Relaxed structures from a DFT study of interstitial H near the interface of amorphous HfO2 on amorphous In2O3

They can include metastable forms and reference structures, such as a clean host or a free molecule. Learned potentials proposed many of the starting structures, and made any amorphous part.

A periodic cell (HHf40In52O158, net moment 1 μB), relaxed in r2SCAN:
251
Lattice="11 0 0 0 11 0 0 0 26.2338" pbc="T T T"
O 10.909 9.491 0.006
O 9.535 7.159 0.234
Hf 7.744 8.173 0.151
Hf 5.566 5.466 0.3
O 5.855 9.484 0.257
O 10.992 4.591 0.4
O 3.906 6.476 0.521
In 9.851 0.234 0.607
O 1.087 0.838 0.563
In 1.806 5.715 0.582
O 7.735 0.898 0.736
O 2.725 3.699 0.987
O 2.795 9.681 1.114
In 5.739 0.376 1.378
In 0.768 2.927 1.416
In 4.321 8.311 1.409
O 3.789 1.284 1.586
O 8.704 9.384 1.621
O 6.605 7.303 1.737
O 9.923 1.983 1.866
In 10.72 8.337 1.903
In 7.951 2.812 2.032
O 5.556 4.669 2.098
O 1.496 7.247 2.098
In 2.143 0.15 2.455
O 6.083 2.08 2.624
In 4.165 3.1 2.69
O 0.997 4.74 2.892
O 0.2 10.195 3.101
O 8.212 4.599 3.158
In 7.404 8.977 3.151
O 5.693 10.203 3.207
O 1.391 1.95 3.28
O 4.254 7.519 3.387
In 6.48 5.908 3.498
In 10.138 5.317 3.622
O 9.898 7.429 3.673
In 2.356 6.427 3.799
In 10.328 1.349 3.875
O 8.251 1.744 4.078
O 3.481 4.521 4.179
In 6.265 0.951 4.521
O 2.693 10.541 4.504
O 4.312 2 4.632
O 7.1 7.573 4.566
O 10.385 3.349 4.695
In 1.544 3.595 4.672
In 4.21 9.005 4.894
In 0.818 9.595 5.085
O 7.78 10.157 5.088
O 2.234 8.014 5.301
In 8.309 3.509 5.426
O 6.396 4.994 5.438
H 7.122 9.595 5.536
O 1.218 5.569 5.56
O 10.684 0.448 5.715
O 9.231 5.454 5.67
In 8.959 7.488 5.664
In 4.779 3.707 5.819
In 3.213 0.855 6.145
O 5.139 10.655 6.13
O 6.688 2.36 6.167
O 1.836 2.531 6.429
O 10.376 8.861 6.481
O 4.608 7.905 6.694
In 9.064 10.537 6.763
In 2.607 6.697 7.014
In 10.729 4.927 7.058
In 6.021 6.319 7.167
O 7.582 7.901 7.2
O 4.169 5.177 7.253
O 9.639 3.066 7.414
O 4.228 2.318 7.463
In 0.345 1.591 7.557
O 1.897 10.869 7.602
In 6.036 1.364 7.865
In 5.697 9.306 7.969
O 1.569 5 8.137
O 7.424 10.751 8.086
O 10.093 6.476 8.321
O 10.181 0.094 8.469
In 2.99 3.601 8.556
O 7.298 5.136 8.599
O 1.721 7.672 8.615
In 0.398 9.242 8.627
O 4.714 10.95 9.003
In 8.272 7.156 9.106
O 5.955 7.595 9.15
In 8.696 3.458 9.33
O 1.53 2.152 9.373
In 2.668 0.326 9.609
O 6.641 2.367 9.603
In 0.718 6.044 9.733
O 9.566 8.847 9.716
O 10.461 4.331 9.942
In 8.63 10.79 10.03
O 4.061 4.164 10.205
In 6.051 4.482 10.185
O 1.363 9.969 10.472
O 9.341 1.787 10.652
O 6.677 9.98 10.841
In 5.598 0.801 10.866
In 0.36 2.876 11.089
O 7.928 7.287 11.211
In 5.696 7.974 11.207
O 3.619 1.091 11.349
O 7.852 4.25 11.298
O 3.585 7.412 11.282
O 1.671 4.725 11.53
O 0.47 7.144 11.466
O 5.747 5.867 11.768
In 9.696 8.254 11.833
In 2.011 8.586 11.886
In 3.662 5.398 11.971
O 9.038 10.272 12.09
In 8.291 2.578 12.432
O 6.74 1.18 12.512
O 0.98 1.598 12.75
In 7.695 5.83 12.761
O 10.24 3.679 12.87
In 3.065 2.209 13.029
In 0.242 5.504 12.966
O 4.449 3.693 13.137
O 5.84 8.671 13.219
In 7.202 10.25 13.242
In 10.518 0.006 13.315
O 0.215 9.05 13.31
O 9.517 6.781 13.429
O 3.13 9.071 13.577
O 9.284 1.571 14.023
O 7.217 3.513 14.165
O 1.593 3.965 14.243
O 3.998 6.086 14.184
O 3.664 1.014 14.613
Hf 0.136 2.667 14.611
O 6.735 6.039 14.594
Hf 4.534 8.098 14.739
O 8.738 9.278 14.704
Hf 5.404 4.34 14.809
O 0.803 6.463 14.75
In 2.255 10.437 14.843
O 0.514 0.555 15.143
Hf 10.457 8.041 15.134
O 6.908 0.369 15.155
Hf 2.44 5.522 15.535
Hf 7.949 2.229 15.611
O 9.697 3.661 15.649
O 1.212 8.842 15.743
O 3.601 3.87 15.942
O 6.173 8.437 15.879
O 3.872 9.767 16.104
Hf 4.939 0.637 16.2
O 5.912 2.624 16.256
O 9.26 6.558 16.287
Hf 7.168 6.852 16.448
O 3.355 7.194 16.353
Hf 8.097 10.095 16.49
O 9.146 0.857 16.595
O 0.9 2.458 16.613
O 5.711 5.378 16.716
O 10.075 9.427 16.913
Hf 9.417 4.757 17.291
Hf 0.098 0.763 17.397
O 1.743 5.073 17.381
Hf 2.291 8.537 17.4
O 8.054 3.254 17.469
O 6.263 10.735 17.484
O 3.677 1.19 17.633
Hf 2.581 3.136 17.648
O 7.866 8.387 17.772
O 1.55 10.433 17.879
Hf 6.254 4.002 18.001
O 7.667 5.631 18.247
O 0.674 7.505 18.151
O 4.413 3.458 18.558
O 10.62 4.464 18.802
Hf 9.926 8.631 18.799
O 8.489 10.399 18.824
O 10.097 1.564 19.04
O 1.511 1.682 18.961
Hf 6.583 9.685 19.122
O 3.182 9.046 19.226
Hf 2.938 0.166 19.372
Hf 1.224 5.836 19.377
O 5.854 7.844 19.38
O 2.142 3.901 19.643
O 3.172 6.265 19.583
O 9.1 7.177 19.898
O 4.979 10.738 19.903
Hf 0.255 2.934 20.132
O 6.155 4.475 20.084
Hf 7.172 6.409 20.201
O 10.521 9.891 20.241
Hf 8.954 0.609 20.423
Hf 4.103 3.68 20.522
Hf 4.051 7.666 20.52
O 7.219 1.802 20.588
O 0.553 7.406 20.678
O 3.681 1.713 20.79
O 7.194 10.245 21.059
O 0.303 4.912 21.198
O 1.948 10.755 21.213
O 9.593 2.497 21.339
O 8.437 5.143 21.304
Hf 5.635 0.782 21.529
O 5.515 6.646 21.525
Hf 0.873 9.098 21.724
Hf 7.465 3.489 21.825
Hf 9.921 6.532 21.836
O 1.101 2.467 21.999
O 3.21 4.728 21.986
O 7.821 7.614 21.972
O 5.389 2.86 22.148
O 2.82 8.051 22.062
O 9.351 0.123 22.364
O 10.042 8.524 22.632
O 4.28 10.913 22.722
Hf 2.488 1.058 22.819
Hf 8.072 9.559 22.868
Hf 1.331 4.444 23.03
O 6.49 4.764 23.229
Hf 10.25 1.786 23.279
O 0.633 6.445 23.25
Hf 6.549 6.781 23.374
O 6.803 0.317 23.509
O 8.229 2.767 23.502
Hf 4.458 4.398 23.608
O 6.217 8.813 23.68
O 0.83 0.594 23.824
O 3.006 2.822 23.816
O 1.191 9.033 23.814
O 9.165 6.297 23.881
O 10.761 3.657 24.007
O 4.613 6.425 23.989
Hf 2.67 7.31 24.02
O 2.526 5.232 24.506
Hf 5.061 10.305 24.528
Hf 10.51 7.87 24.674
O 8.645 9.054 24.786
O 3.163 0.423 24.854
O 3.563 8.91 24.921
O 9.371 1.121 25.013
Hf 7.448 1.779 25.09
In 9.406 4.763 25.318
O 4.982 3.874 25.512
O 6.898 6.567 25.457
O 5.5 1.135 25.566
O 1.317 7.386 25.612
Hf 1.806 10.086 25.555
In 3.535 2.236 25.874
O 7.845 3.609 26.182

A periodic cell (HHf40In52O158, net moment 1 μB), relaxed in r2SCAN:
251
Lattice="11 0 0 0 11 0 0 0 26.2338" pbc="T T T"
O 9.532 7.14 0.246
Hf 7.723 8.134 0.204
O 5.845 9.464 0.243
Hf 5.599 5.479 0.321
O 10.995 4.579 0.409
In 1.821 5.693 0.543
O 3.909 6.447 0.507
In 9.838 0.233 0.637
O 1.066 0.834 0.562
O 7.734 0.871 0.741
O 2.723 3.682 0.984
O 2.793 9.682 1.1
In 5.73 0.344 1.382
In 0.766 2.91 1.405
In 4.314 8.292 1.393
O 3.783 1.275 1.586
O 6.518 7.171 1.619
O 8.674 9.334 1.65
O 9.903 1.996 1.886
In 10.737 8.321 1.877
In 7.929 2.884 2.047
O 1.533 7.249 2.037
O 5.594 4.599 2.096
In 2.124 0.148 2.448
O 6.105 2.017 2.632
In 4.197 3.068 2.69
O 1.03 4.766 2.901
O 8.254 4.74 3.044
O 0.196 10.185 3.043
O 5.608 10.161 3.206
O 1.371 1.955 3.28
In 7.481 9.198 3.311
In 6.473 5.952 3.448
O 4.289 7.475 3.368
In 10.16 5.339 3.615
In 2.379 6.424 3.735
O 10.067 7.463 3.733
In 10.286 1.436 3.914
O 8.251 2.014 4.09
O 3.522 4.51 4.172
O 7.153 7.594 4.486
O 2.662 10.548 4.499
In 6.34 0.951 4.558
O 4.343 1.982 4.642
In 1.594 3.596 4.647
O 10.444 3.431 4.768
In 4.234 9.034 4.822
O 7.886 10.444 4.919
In 0.773 9.555 5.012
O 2.248 8.017 5.217
O 6.429 5.004 5.406
In 8.295 3.607 5.5
O 1.302 5.559 5.586
In 8.95 7.543 5.609
O 10.722 0.475 5.691
O 9.258 5.515 5.694
In 4.821 3.686 5.811
In 3.193 0.854 6.125
O 6.691 2.381 6.22
O 5.08 10.648 6.16
O 1.848 2.582 6.451
O 10.34 8.911 6.472
O 4.601 7.863 6.623
In 8.979 10.576 6.649
In 2.701 6.661 6.886
In 10.792 4.904 7.009
In 6.053 6.312 7.15
O 4.218 5.147 7.25
O 7.605 7.855 7.19
O 9.623 3.116 7.412
In 0.318 1.633 7.512
O 4.209 2.295 7.469
O 1.861 10.911 7.63
In 6.01 1.342 7.874
In 5.715 9.308 7.86
H 0.517 7.266 8.025
O 7.395 10.73 8.081
O 1.627 5.076 8.183
O 1.4 7.711 8.241
O 10.066 0.204 8.403
O 10.198 6.421 8.371
In 2.991 3.592 8.544
O 7.329 5.147 8.602
In 0.363 9.5 8.61
O 4.718 10.936 9.023
In 8.325 7.16 9.069
O 5.93 7.627 9.097
In 8.664 3.423 9.332
O 1.506 2.16 9.374
In 2.704 0.378 9.604
O 6.622 2.384 9.599
O 9.588 8.885 9.679
In 0.722 5.828 9.875
O 10.448 4.205 9.979
In 8.577 10.788 10.017
O 4.051 4.19 10.196
In 6.043 4.506 10.168
O 1.441 9.938 10.406
O 9.284 1.763 10.67
In 5.579 0.834 10.872
O 6.645 9.997 10.875
In 0.309 2.731 11.132
In 5.654 8 11.14
O 7.946 7.293 11.154
O 3.527 7.403 11.189
O 7.825 4.262 11.315
O 3.605 1.139 11.359
O 0.468 7.117 11.444
O 1.661 4.689 11.573
O 5.73 5.914 11.73
In 9.707 8.254 11.798
In 1.991 8.584 11.892
In 3.66 5.411 11.973
O 9.018 10.254 12.071
O 6.712 1.196 12.524
In 8.263 2.591 12.454
In 7.658 5.881 12.737
O 0.973 1.554 12.809
O 10.225 3.647 12.885
In 3.034 2.241 13.05
In 0.213 5.471 13.004
O 4.452 3.704 13.132
O 5.839 8.623 13.181
In 7.15 10.244 13.196
O 0.233 9.011 13.288
O 9.501 6.786 13.414
In 10.325 10.862 13.55
O 3.152 9.066 13.551
O 9.255 1.575 14.046
O 7.205 3.483 14.199
O 3.969 6.096 14.157
O 1.581 3.952 14.252
O 3.654 1.016 14.614
Hf 0.133 2.63 14.612
O 6.704 6.024 14.585
Hf 4.543 8.093 14.728
O 8.82 9.374 14.65
Hf 5.407 4.316 14.816
O 0.782 6.431 14.779
In 2.252 10.436 14.803
O 6.895 0.34 15.15
O 0.501 0.527 15.191
Hf 10.462 8.002 15.155
Hf 2.447 5.507 15.538
Hf 7.938 2.2 15.638
O 9.69 3.628 15.663
O 1.217 8.838 15.715
O 6.232 8.449 15.818
O 3.6 3.856 15.935
O 3.873 9.751 16.078
Hf 4.931 0.622 16.201
O 5.902 2.598 16.275
O 9.222 6.529 16.262
O 3.369 7.185 16.346
Hf 7.152 6.831 16.46
Hf 8.078 10.059 16.493
O 9.143 0.813 16.601
O 0.907 2.452 16.611
O 5.703 5.355 16.719
O 10.04 9.323 16.893
Hf 9.4 4.734 17.293
Hf 0.103 0.774 17.419
O 1.758 5.061 17.382
Hf 2.289 8.532 17.383
O 8.047 3.225 17.491
O 6.257 10.721 17.489
O 3.664 1.166 17.633
Hf 2.579 3.125 17.658
O 7.832 8.362 17.77
O 1.516 10.412 17.891
Hf 6.248 3.982 18.014
O 0.678 7.483 18.115
O 7.658 5.612 18.25
O 4.408 3.437 18.562
O 10.62 4.456 18.787
Hf 9.939 8.613 18.819
O 8.498 10.37 18.814
O 10.081 1.57 19.043
O 1.502 1.675 18.961
Hf 6.583 9.669 19.129
O 3.183 9.045 19.197
Hf 2.934 0.153 19.38
Hf 1.221 5.829 19.366
O 5.842 7.833 19.364
O 2.139 3.893 19.642
O 3.159 6.27 19.57
O 9.07 7.183 19.896
O 4.973 10.712 19.917
Hf 0.245 2.932 20.139
O 6.143 4.462 20.088
Hf 7.155 6.396 20.212
O 10.517 9.903 20.244
Hf 8.951 0.594 20.427
Hf 4.101 3.663 20.532
Hf 4.039 7.671 20.507
O 7.214 1.791 20.588
O 0.515 7.421 20.632
O 3.676 1.698 20.785
O 7.203 10.235 21.054
O 0.296 4.908 21.183
O 1.939 10.748 21.211
O 9.589 2.483 21.346
O 8.441 5.125 21.285
Hf 5.637 0.768 21.54
O 5.491 6.646 21.502
Hf 0.862 9.093 21.724
Hf 7.462 3.479 21.83
Hf 9.914 6.522 21.832
O 1.1 2.465 21.994
O 3.206 4.719 21.982
O 7.811 7.587 21.982
O 2.796 8.061 22.038
O 5.384 2.842 22.151
O 9.34 0.115 22.372
O 10.025 8.518 22.627
O 4.266 10.917 22.726
Hf 2.483 1.058 22.822
Hf 8.059 9.551 22.879
Hf 1.329 4.439 23.021
O 6.473 4.776 23.191
O 0.667 6.456 23.197
Hf 10.24 1.781 23.291
Hf 6.501 6.797 23.37
O 6.796 0.313 23.509
O 8.219 2.764 23.512
Hf 4.455 4.393 23.615
O 6.17 8.826 23.625
O 0.825 0.594 23.826
O 3.004 2.818 23.811
O 1.171 9.037 23.807
O 9.226 6.273 23.88
O 10.763 3.653 24.006
O 4.576 6.431 23.958
Hf 2.64 7.308 23.999
O 2.51 5.224 24.508
Hf 5.043 10.297 24.532
Hf 10.486 7.868 24.672
O 8.593 9.004 24.787
O 3.153 0.426 24.86
O 3.538 8.908 24.907
O 9.371 1.113 25.023
Hf 7.446 1.767 25.108
In 9.409 4.759 25.333
O 6.914 6.544 25.401
O 4.996 3.876 25.504
Hf 1.789 10.091 25.549
O 5.497 1.123 25.575
O 1.29 7.37 25.59
In 3.553 2.239 25.873
O 7.845 3.6 26.183
O 10.883 9.491 26.227

A periodic cell (HHf40In52O158, charge +1), relaxed in HSE06:
251
Lattice="11 0 0 0 11 0 0 0 26.2338" pbc="T T T"
O 10.871 9.482 0.017
Hf 7.728 8.096 0.229
Hf 5.613 5.466 0.335
O 9.531 7.15 0.291
O 5.788 9.43 0.318
O 10.991 4.521 0.402
In 1.81 5.634 0.514
O 3.904 6.402 0.52
In 9.823 0.214 0.645
O 1.035 0.83 0.587
O 7.727 0.855 0.756
O 2.712 3.638 0.996
O 2.714 9.678 1.107
In 4.196 8.276 1.322
In 5.721 0.323 1.411
In 0.752 2.874 1.424
O 3.779 1.254 1.615
O 6.573 7.054 1.609
O 8.646 9.333 1.677
O 9.903 1.937 1.947
In 10.745 8.281 1.873
In 7.938 2.809 2.047
O 1.505 7.149 2.048
O 5.597 4.569 2.113
In 2.1 0.13 2.462
O 6.115 1.99 2.663
In 4.214 3.048 2.692
O 0.986 4.67 2.902
O 0.236 10.084 3.075
O 8.259 4.619 3.166
O 1.339 1.906 3.314
O 4.221 7.568 3.324
In 7.485 9.23 3.337
O 5.641 10.214 3.288
In 6.521 5.915 3.424
In 10.179 5.302 3.626
In 2.39 6.417 3.749
O 10.012 7.389 3.693
In 10.29 1.435 3.987
O 8.261 1.957 4.125
O 3.504 4.517 4.143
O 7.131 7.586 4.438
O 2.669 10.548 4.543
In 6.341 0.947 4.598
In 1.616 3.568 4.631
O 4.332 2.029 4.66
In 4.231 9.058 4.818
O 10.454 3.412 4.869
In 0.785 9.532 5.034
O 7.9 10.402 4.982
O 2.243 8.006 5.25
In 8.234 3.637 5.404
O 6.387 5.052 5.408
O 1.297 5.553 5.54
In 8.902 7.495 5.551
O 10.722 0.394 5.716
O 9.246 5.482 5.704
In 4.789 3.74 5.808
In 3.204 0.879 6.142
O 6.675 2.438 6.206
O 5.092 10.732 6.181
O 1.812 2.53 6.427
O 10.349 8.784 6.459
O 4.621 7.967 6.625
In 9.012 10.466 6.692
In 10.816 4.77 6.912
In 2.598 6.725 6.951
In 6 6.378 7.134
O 4.166 5.242 7.205
O 7.608 7.849 7.162
In 0.332 1.567 7.55
O 4.212 2.373 7.463
O 9.68 3.068 7.502
O 1.907 10.921 7.682
H 10.41 7.212 7.782
In 6.02 1.406 7.868
In 5.692 9.391 7.872
O 1.55 4.999 8.116
O 7.413 10.779 8.065
O 10.08 6.426 8.243
O 10.138 0.079 8.412
In 2.982 3.626 8.549
O 1.559 7.656 8.49
O 7.293 5.213 8.623
In 0.482 9.395 8.683
O 4.728 0.009 9.017
In 8.179 7.224 9.106
O 5.94 7.72 9.101
O 1.512 2.199 9.378
In 8.705 3.498 9.36
O 6.639 2.414 9.59
In 2.711 0.424 9.651
O 9.597 8.828 9.653
In 0.804 6.011 9.761
O 10.428 4.433 10.001
In 8.627 10.796 9.997
O 4.057 4.267 10.15
In 6.048 4.502 10.181
O 1.457 10.004 10.477
O 9.34 1.823 10.627
O 6.699 10.02 10.813
In 5.628 0.832 10.872
In 0.339 2.912 11.088
O 7.927 7.334 11.18
O 3.56 7.443 11.245
In 5.659 8.034 11.169
O 3.667 1.197 11.347
O 7.826 4.268 11.315
O 0.477 7.176 11.422
O 1.677 4.778 11.507
O 5.746 5.934 11.706
In 9.709 8.27 11.798
In 2.005 8.601 11.915
In 3.678 5.439 11.969
O 9.072 10.283 12.036
In 8.299 2.604 12.443
O 6.792 1.177 12.49
O 0.984 1.621 12.72
In 7.67 5.891 12.727
O 10.249 3.698 12.859
In 0.23 5.526 12.947
In 3.06 2.248 13.06
O 4.451 3.73 13.104
O 5.832 8.713 13.17
In 7.229 10.256 13.227
In 10.505 0.001 13.331
O 0.217 9.06 13.276
O 9.51 6.797 13.373
O 3.135 9.117 13.559
O 9.3 1.581 14.007
O 3.982 6.117 14.148
O 7.208 3.473 14.17
O 1.609 3.964 14.209
O 3.667 1.033 14.612
Hf 0.143 2.672 14.596
O 6.732 6.014 14.56
O 0.793 6.461 14.723
Hf 4.53 8.124 14.721
O 8.766 9.324 14.653
Hf 5.417 4.331 14.801
In 2.269 10.457 14.854
O 6.917 0.364 15.145
O 0.53 0.569 15.116
Hf 10.453 8.049 15.121
Hf 2.444 5.529 15.513
Hf 7.958 2.213 15.614
O 9.698 3.642 15.646
O 1.208 8.857 15.715
O 6.201 8.429 15.811
O 3.61 3.887 15.92
O 3.887 9.773 16.078
Hf 4.949 0.639 16.202
O 5.918 2.615 16.259
O 9.234 6.536 16.25
O 3.344 7.215 16.316
Hf 7.165 6.842 16.437
Hf 8.097 10.078 16.478
O 9.163 0.832 16.585
O 0.915 2.467 16.59
O 5.725 5.362 16.69
O 10.039 9.337 16.885
Hf 9.407 4.747 17.281
Hf 0.109 0.798 17.401
O 1.755 5.076 17.36
Hf 2.267 8.537 17.387
O 8.052 3.244 17.462
O 6.273 10.727 17.474
O 3.676 1.182 17.626
Hf 2.588 3.148 17.641
O 7.829 8.376 17.754
O 1.524 10.433 17.868
Hf 6.255 3.995 17.995
O 0.665 7.496 18.129
O 7.659 5.622 18.238
O 4.413 3.457 18.554
O 10.623 4.454 18.777
Hf 9.914 8.616 18.811
O 8.5 10.371 18.818
O 1.513 1.693 18.938
O 10.101 1.551 19.048
Hf 6.586 9.675 19.118
O 3.181 9.064 19.184
Hf 2.935 0.165 19.368
Hf 1.214 5.831 19.36
O 5.848 7.845 19.38
O 2.145 3.904 19.629
O 3.14 6.305 19.559
O 9.048 7.197 19.91
O 4.981 10.717 19.914
Hf 0.251 2.929 20.133
O 6.152 4.453 20.08
Hf 7.15 6.393 20.218
O 10.508 9.887 20.25
Hf 8.964 0.578 20.438
Hf 4.109 3.657 20.524
Hf 4.029 7.691 20.5
O 7.227 1.781 20.621
O 0.497 7.407 20.642
O 3.684 1.692 20.784
O 7.204 10.225 21.06
O 0.292 4.891 21.178
O 1.938 10.742 21.21
O 8.437 5.119 21.289
O 9.611 2.45 21.355
Hf 5.644 0.76 21.537
O 5.473 6.647 21.49
Hf 0.85 9.082 21.726
Hf 7.452 3.481 21.845
Hf 9.911 6.512 21.839
O 1.112 2.452 21.988
O 3.208 4.695 21.98
O 7.803 7.561 22.02
O 2.786 8.073 22.037
O 5.386 2.838 22.146
O 9.34 0.089 22.386
O 10.018 8.492 22.643
O 4.275 10.926 22.744
Hf 2.491 1.056 22.81
Hf 8.053 9.531 22.892
Hf 1.334 4.424 23.003
O 6.453 4.78 23.19
O 0.696 6.445 23.171
Hf 10.245 1.753 23.291
Hf 6.438 6.805 23.365
O 6.797 0.304 23.537
O 8.223 2.765 23.531
Hf 4.44 4.378 23.622
O 6.152 8.833 23.636
O 0.839 0.576 23.83
O 3.016 2.801 23.818
O 1.147 9.015 23.826
O 9.291 6.227 23.921
O 4.531 6.425 23.945
O 10.784 3.614 23.997
Hf 2.605 7.296 23.995
O 2.499 5.2 24.507
Hf 5.023 10.29 24.546
Hf 10.473 7.84 24.688
O 8.578 8.964 24.799
O 3.153 0.43 24.877
O 3.503 8.906 24.935
O 9.371 1.096 25.035
Hf 7.446 1.735 25.106
In 9.429 4.668 25.302
O 6.88 6.551 25.384
O 5.002 3.86 25.51
Hf 1.753 10.117 25.53
O 5.499 1.093 25.609
O 1.265 7.316 25.598
In 3.569 2.229 25.882
O 7.869 3.569 26.214

A periodic cell (HHf40In52O158, net moment 1 μB), relaxed in HSE06:
251
Lattice="11 0 0 0 11 0 0 0 26.2338" pbc="T T T"
O 10.87 9.494 0.013
Hf 7.716 8.124 0.223
Hf 5.573 5.492 0.299
O 9.514 7.18 0.309
O 5.785 9.475 0.299
O 10.954 4.536 0.38
In 1.783 5.64 0.507
O 3.869 6.435 0.505
O 1.015 0.84 0.588
In 9.809 0.222 0.665
O 7.701 0.874 0.765
O 2.673 3.656 0.983
O 2.736 9.682 1.121
In 4.24 8.286 1.341
In 5.686 0.356 1.407
In 0.711 2.892 1.414
O 3.742 1.284 1.61
O 6.473 7.14 1.581
O 8.635 9.37 1.666
O 9.86 1.969 1.949
In 10.736 8.294 1.871
In 7.889 2.855 2.027
O 1.495 7.155 2.035
O 5.555 4.615 2.082
In 2.076 0.152 2.452
O 6.073 2.025 2.651
In 4.186 3.081 2.673
O 0.912 4.67 2.875
O 0.224 10.092 3.043
O 8.165 4.686 3.139
O 1.285 1.924 3.305
In 7.474 9.302 3.327
O 5.6 10.227 3.26
In 6.345 6.033 3.417
O 4.263 7.522 3.352
In 10.105 5.332 3.572
In 2.364 6.43 3.731
O 10.008 7.413 3.688
In 10.228 1.525 4.002
O 8.197 2.033 4.107
O 3.466 4.526 4.103
O 7.137 7.647 4.404
O 2.651 10.581 4.519
In 6.285 0.987 4.608
In 1.574 3.581 4.609
O 4.308 2.05 4.653
In 4.211 9.075 4.822
O 10.394 3.486 4.887
In 0.772 9.6 5.011
O 7.864 10.491 4.96
O 2.225 8.046 5.205
In 8.074 3.756 5.296
O 6.283 5.106 5.366
O 1.318 5.566 5.48
In 8.886 7.546 5.551
O 10.678 0.474 5.706
O 9.141 5.525 5.665
In 4.721 3.756 5.817
In 3.187 0.896 6.145
O 5.056 10.724 6.141
O 6.637 2.481 6.223
O 1.804 2.535 6.387
O 10.306 8.906 6.4
O 4.587 7.976 6.633
In 8.962 10.57 6.683
In 10.755 4.871 6.822
H 10.95 7.15 6.805
In 2.586 6.736 6.894
O 7.575 7.889 7.139
O 4.108 5.259 7.176
In 5.948 6.387 7.187
O 4.175 2.392 7.478
In 0.328 1.614 7.569
O 1.87 10.928 7.641
O 9.84 3.157 7.669
In 6.008 1.48 7.936
In 5.674 9.425 7.866
O 1.502 5.011 8.076
O 7.382 10.831 8.071
O 10.104 0.109 8.41
O 1.518 7.704 8.381
O 9.789 5.97 8.525
In 2.937 3.655 8.584
O 7.17 5.207 8.585
In 0.439 9.432 8.597
O 4.698 10.995 9.001
In 8.175 7.247 9.06
O 5.944 7.761 9.099
O 1.523 2.163 9.377
In 9.052 3.987 9.423
In 0.626 6.16 9.542
In 2.714 0.388 9.638
O 9.628 8.818 9.632
O 6.463 2.341 9.735
In 8.619 10.858 10.035
O 4.072 4.399 10.073
In 6.085 4.397 10.178
O 1.48 9.925 10.405
O 10.758 4.499 10.513
O 9.4 1.859 10.614
O 6.68 10.047 10.835
In 5.544 0.834 10.945
In 0.411 2.637 11.19
O 7.95 4.281 11.246
O 7.955 7.334 11.162
In 5.716 7.999 11.179
O 3.633 7.398 11.293
O 3.582 1.192 11.379
O 0.623 7.05 11.376
O 5.825 5.873 11.702
In 9.786 8.221 11.71
O 2.003 4.209 11.913
In 2.057 8.57 11.882
In 3.764 5.385 11.974
O 9.05 10.213 12.071
In 8.363 2.573 12.409
O 6.811 1.194 12.497
In 0.31 5.313 12.708
In 7.721 5.858 12.708
O 0.955 1.424 12.855
O 10.282 3.552 12.97
In 2.98 2.401 13.073
O 4.598 3.676 13.12
O 5.865 8.686 13.191
O 0.243 8.953 13.174
In 7.196 10.274 13.203
O 9.602 6.704 13.267
O 3.131 9.086 13.565
In 10.376 10.808 13.564
O 9.251 1.494 14.04
O 7.283 3.51 14.125
O 4.066 6.063 14.175
O 1.651 3.769 14.428
O 0.922 6.331 14.475
O 3.656 1.052 14.598
O 6.845 6.022 14.564
Hf 0.138 2.55 14.676
Hf 4.534 8.093 14.734
Hf 5.483 4.334 14.784
O 8.972 9.288 14.789
In 2.265 10.463 14.815
Hf 10.538 7.78 14.924
O 6.943 0.306 15.143
O 0.502 0.466 15.233
Hf 2.484 5.449 15.491
Hf 7.954 2.222 15.589
O 9.694 3.598 15.672
O 1.111 8.77 15.681
O 6.173 8.379 15.856
O 3.684 3.879 15.966
O 3.866 9.757 16.052
Hf 4.948 0.635 16.162
O 5.937 2.608 16.214
O 9.34 6.502 16.207
O 3.318 7.199 16.285
Hf 7.23 6.853 16.424
O 9.137 0.922 16.625
Hf 8.194 10.13 16.551
O 0.891 2.396 16.678
O 5.768 5.398 16.682
O 10.18 9.736 17.22
Hf 9.422 4.711 17.283
O 1.744 5.056 17.337
Hf 2.254 8.532 17.338
Hf 0.079 0.679 17.481
O 8.028 3.255 17.472
O 6.269 10.691 17.453
O 3.709 1.187 17.62
Hf 2.583 3.094 17.62
O 7.989 8.384 17.713
O 1.668 10.437 17.819
Hf 6.248 4.02 17.983
O 0.67 7.484 18.128
O 7.695 5.641 18.233
O 4.421 3.446 18.555
O 10.623 4.439 18.793
Hf 9.987 8.62 18.881
O 8.405 10.413 18.908
O 1.512 1.62 19.011
O 10.081 1.542 19.097
Hf 6.552 9.684 19.122
O 3.199 9.005 19.168
Hf 1.22 5.806 19.337
Hf 2.951 0.137 19.353
O 5.872 7.823 19.355
O 2.135 3.869 19.604
O 3.157 6.23 19.588
O 9.039 7.2 19.95
O 4.975 10.727 19.91
Hf 0.252 2.906 20.134
O 6.159 4.465 20.072
Hf 7.161 6.392 20.213
O 10.522 9.92 20.294
Hf 8.927 0.602 20.473
Hf 4.101 3.663 20.508
Hf 4.029 7.655 20.487
O 7.209 1.797 20.649
O 0.483 7.433 20.611
O 3.694 1.696 20.794
O 7.138 10.229 21.112
O 0.305 4.903 21.17
O 1.973 10.711 21.221
O 8.437 5.127 21.315
O 9.597 2.474 21.385
Hf 5.621 0.773 21.542
O 5.484 6.65 21.496
Hf 0.867 9.078 21.742
Hf 9.912 6.523 21.837
Hf 7.452 3.492 21.862
O 1.107 2.449 21.993
O 3.2 4.695 21.978
O 7.799 7.577 22.04
O 2.795 8.047 22.033
O 5.378 2.862 22.156
O 9.308 0.104 22.416
O 10.019 8.503 22.652
Hf 2.483 1.052 22.806
O 4.274 10.933 22.756
Hf 8.034 9.539 22.901
Hf 1.329 4.432 22.991
O 6.457 4.785 23.212
O 0.699 6.462 23.156
Hf 10.24 1.757 23.305
Hf 6.442 6.81 23.369
O 6.79 0.311 23.578
O 8.218 2.784 23.556
Hf 4.438 4.373 23.609
O 6.146 8.832 23.668
O 0.829 0.57 23.82
O 3.008 2.8 23.814
O 1.158 9.016 23.831
O 9.291 6.241 23.927
O 10.781 3.623 23.99
O 4.537 6.417 23.965
Hf 2.607 7.294 24.001
O 2.488 5.204 24.499
Hf 5.018 10.302 24.562
Hf 10.465 7.855 24.691
O 8.577 8.985 24.81
O 3.136 0.431 24.883
O 3.501 8.908 24.935
O 9.369 1.118 25.059
Hf 7.432 1.734 25.114
In 9.396 4.656 25.273
O 6.897 6.555 25.39
O 4.968 3.873 25.508
Hf 1.759 10.106 25.543
O 5.471 1.127 25.613
O 1.251 7.322 25.594
In 3.536 2.244 25.875
O 7.834 3.587 26.207
